Relaxed structures: Zn0.4375Cd0.25Mg0.3125S/ZnS0.1875Se0.8125 on ZnSe(001)

Each layer is strained to the substrate's lattice, and an alloy is one quasirandom cell.

Bulk Zn0.4375Cd0.25Mg0.3125S, strained in its (001) plane (4 Cd, 5 Mg, 16 S and 7 Zn atoms), relaxed in r2SCAN+rVV10:
32
Lattice="7.9861 0 0 0 7.9861 0 0 0 10.9562" pbc="T T T"
Zn 4.027 0.03 0.712
Zn 7.953 0.028 0.699
Cd 4.032 3.97 0.709
Mg 7.942 3.965 0.696
S 1.997 0.118 1.917
S 5.99 0.007 2.033
S 1.939 3.876 2.102
S 6.039 4.004 2.227
Zn 2.006 1.937 3.382
Zn 5.987 1.949 3.388
Cd 2.004 6.047 3.39
Zn 5.985 6.057 3.397
S 0.005 1.918 4.63
S 3.995 1.873 4.669
S 4.111 6.104 4.791
S 7.868 6.059 4.759
Zn 4.023 0.033 6.136
Cd 4.026 3.949 6.127
Cd 7.954 3.947 6.129
Mg 7.964 0.039 6.154
S 2.058 0.004 7.438
S 5.934 0.067 7.512
S 1.997 3.994 7.642
S 5.988 3.923 7.724
Mg 1.997 1.939 8.931
Zn 5.98 1.924 8.936
Mg 5.988 6.049 8.938
Mg 1.998 6.051 8.934
S 4.057 1.879 10.25
S 7.913 1.923 10.273
S 3.994 6.112 10.323
S 7.985 6.058 10.353

Bulk ZnS0.1875Se0.8125, strained in its (001) plane (ZnS0.1875Se0.8125), relaxed in r2SCAN+rVV10:
{"group": "C2", "cell": {"a": 11.294, "b": 11.294, "c": 11.059, "beta": 90.0}, "sites": [["S", "2a", 0, 0.2469, 0], ["S", "4c", 0.0001, 0.0015, 0.752], ["Se", "2a", 0, 0.7526, 0], ["Se", "2b", 0, 0.2473, 0.5], ["Se", "2b", 0, 0.7527, 0.5], ["Se", "4c", 0.0001, 0.4985, 0.2482], ["Se", "4c", 0.2472, 0.0002, 0.5005], ["Se", "4c", 0.2477, 0.9997, 0.9989], ["Se", "4c", 0.2487, 0.2502, 0.7525], ["Se", "4c", 0.2488, 0.2501, 0.2489], ["Zn", "4c", 0.1173, 0.125, 0.8754], ["Zn", "4c", 0.121, 0.121, 0.37], ["Zn", "4c", 0.1213, 0.8797, 0.6314], ["Zn", "4c", 0.1214, 0.8796, 0.1291], ["Zn", "4c", 0.1215, 0.3696, 0.1188], ["Zn", "4c", 0.1259, 0.3744, 0.6235], ["Zn", "4c", 0.1261, 0.6252, 0.8768], ["Zn", "4c", 0.1263, 0.6255, 0.3744]]}

A superlattice of the two layers (6 Cd, 6 Mg, 29 S, 19 Se and 36 Zn atoms), relaxed in r2SCAN:
96
Lattice="7.9861 0 0 0 7.9861 0 0 0 33.0399" pbc="T T T"
Zn 4.017 0.033 0.711
Zn 7.958 0.084 0.652
Mg 7.963 3.901 0.701
Cd 4.002 3.976 0.718
S 1.986 0.121 1.915
S 5.997 0.023 2.011
S 1.928 3.871 2.135
S 6.04 3.996 2.209
Zn 2.004 1.927 3.406
Zn 5.98 1.954 3.4
Cd 1.99 6.055 3.404
Zn 5.994 6.059 3.387
S 3.994 1.874 4.692
S 7.982 1.916 4.654
S 4.114 6.108 4.788
S 7.857 6.056 4.778
Zn 4.023 0.028 6.158
Mg 7.96 0.033 6.171
Cd 7.949 3.945 6.164
Cd 4.02 3.959 6.151
S 5.934 0.065 7.536
S 2.052 7.985 7.46
S 1.996 3.995 7.68
S 5.98 3.931 7.761
Mg 1.998 1.928 8.96
Zn 5.974 1.921 8.969
Mg 1.998 6.059 8.971
Mg 5.98 6.062 8.977
S 4.054 1.866 10.288
S 7.912 1.913 10.3
S 3.991 6.119 10.366
S 7.979 6.065 10.382
Zn 4.027 0.029 11.732
Zn 7.949 0.027 11.705
Cd 4.041 3.965 11.698
Mg 7.929 3.963 11.663
S 1.991 0.121 12.936
S 1.922 3.867 13.049
S 5.993 0.003 13.065
S 6.055 3.998 13.213
Zn 1.984 1.967 14.379
Zn 6.005 1.96 14.412
Cd 1.999 6.017 14.362
Zn 6.001 6.035 14.421
S 0.012 1.962 15.687
S 3.983 1.97 15.662
S 4.094 6.01 15.779
S 7.896 6.015 15.786
Zn 7.962 3.965 16.949
Zn 0.04 0.022 17.025
Zn 3.96 0.033 17.019
Zn 4.021 3.957 16.957
S 1.996 0.017 18.342
Se 1.993 3.975 18.336
Se 5.998 0.033 18.395
Se 5.999 3.955 18.408
Zn 1.946 1.936 19.723
Zn 1.999 6.05 19.658
Zn 6.001 6.002 19.757
Zn 6.065 1.977 19.855
S 0.047 1.966 21.138
Se 3.967 1.977 21.133
Se 0.037 6 21.126
Se 3.969 6.011 21.121
Zn 0.072 0.047 22.517
Zn 0.024 3.922 22.453
Zn 3.981 3.995 22.505
Zn 3.927 0.001 22.569
S 1.988 0.012 23.898
Se 6.003 0.01 23.886
Se 1.989 3.986 23.901
Se 6.006 3.986 23.887
Zn 1.994 6.055 25.231
Zn 2 1.938 25.253
Zn 5.988 1.99 25.315
Zn 5.998 6.001 25.301
Se 0.023 1.99 26.693
Se 3.971 1.986 26.703
Se 0.027 6.009 26.682
Se 3.97 6.008 26.693
Zn 0.068 0.002 28.116
Zn 3.921 0.008 28.143
Zn 0.023 4.007 28.08
Zn 3.972 3.995 28.104
S 1.975 0.01 29.482
Se 1.983 3.988 29.538
Se 6.003 3.994 29.495
Se 6.006 7.985 29.452
Zn 1.97 6.079 30.842
Zn 1.915 1.911 30.884
Zn 6.069 1.969 30.886
Zn 6.013 6.016 30.887
Se 3.999 1.898 32.191
Se 3.982 6.099 32.243
S 7.976 1.945 32.254
Se 0.009 6.037 32.317
